Relaxed surfaces of TmTaO4 (P2/c)

Miller indices refer to the conventional cell with roughly a = 5.1 Å, b = 5.4 Å, c = 5.2 Å, beta = 96.2°. A slab's termination, or an adsorbate's site, needn't be the most stable one. Unless it was free, the lattice is the bulk crystal's, which may come from another functional.

A (010) slab (16 O, 4 Ta and 4 Tm atoms), relaxed in r2SCAN:
24
Lattice="5.0583 0 0 -0.5676 5.2129 0 0 0 25.2219" pbc="T T F"
O 1.113 2.806 7.646
O 3.094 5.013 7.646
Tm -0.142 1.303 8.603
Ta 2.103 3.91 8.729
O 3.456 2.658 9.475
O 0.751 5.162 9.475
O 3.71 0.032 10.3
O 1.065 2.575 10.3
Ta 2.387 1.303 10.982
Tm -0.426 3.91 11.336
O 1.209 0.462 12.148
O 3.566 2.144 12.148
O 0.925 3.069 13.073
O 3.282 4.75 13.073
Tm -0.142 1.303 13.886
Ta 2.103 3.91 14.24
O 3.426 2.638 14.921
O 0.781 5.181 14.921
O 3.74 0.051 15.747
O 1.034 2.555 15.747
Ta 2.387 1.303 16.492
Tm -0.426 3.91 16.619
O 1.397 0.2 17.576
O 3.378 2.407 17.576

A (11-1) slab (32 O, 8 Ta and 8 Tm atoms), relaxed in r2SCAN:
48
Lattice="6.8805 0 0 -3.3015 6.6122 0 0 0 26.7645" pbc="T T F"
O 0.641 3.96 7.543
O 2.911 1.209 7.83
O 4.434 3.604 7.948
O 5.757 0.766 8.25
Tm 0.928 1.607 8.675
Ta -0.678 4.625 8.662
O -2.109 5.995 8.68
Ta 4.3 1.885 8.772
Tm 2.711 5.098 8.755
O 0.658 5.572 9.61
O -0.72 3.04 9.71
O 2.537 3.024 9.72
O 4.228 1.464 10.733
O 0.886 1.286 10.887
O 2.99 5.544 10.925
O -1.162 5.08 11.549
Ta 2.543 2.524 11.624
Tm 0.909 6.004 11.759
Tm -0.902 2.802 11.9
Ta -2.519 6.272 11.985
O 1.163 3.708 12.054
O 3.928 3.297 12.637
O 2.457 0.856 12.713
O 5.924 0.737 12.854
O -2.622 5.824 13.911
O -0.627 3.264 14.128
O 0.844 5.704 14.051
O 2.139 2.852 14.711
Ta 5.821 0.289 14.78
Tm 4.203 3.759 14.864
Tm 2.393 0.557 15.006
Ta 0.758 4.036 15.14
O 4.463 1.481 15.216
O 0.312 1.017 15.84
O 2.416 5.275 15.878
O -0.927 5.097 16.031
O 0.764 3.537 17.044
O 4.022 3.521 17.055
O 2.643 0.989 17.154
Tm 0.59 1.462 18.01
Ta -0.999 4.675 17.993
O 5.411 0.566 18.084
Ta 3.979 1.936 18.103
Tm 2.374 4.954 18.09
O -2.456 5.795 18.515
O -1.132 2.957 18.816
O 0.39 5.352 18.935
O 2.66 2.6 19.221
